Relaxed surfaces of GeSiAlTe (P-3m1)

Miller indices refer to the conventional cell with roughly a = 4.0 Å, c = 15.1 Å. A slab's termination, or an adsorbate's site, needn't be the most stable one. Unless it was free, the lattice is the bulk crystal's, which may come from another functional.

A (0001) slab (2 Al, 2 Ge, 2 Si and 2 Te atoms), relaxed in r2SCAN+rVV10:
8
Lattice="3.9911 0 0 -1.9955 3.4564 0 0 0 25.7187" pbc="T T F"
Te 0 2.304 7.146
Al 1.996 1.152 8.435
Si 1.996 1.152 10.863
Ge 0 0 11.633
Ge 0 0 14.086
Si 0 2.304 14.856
Al 0 2.304 17.283
Te 1.996 1.152 18.573
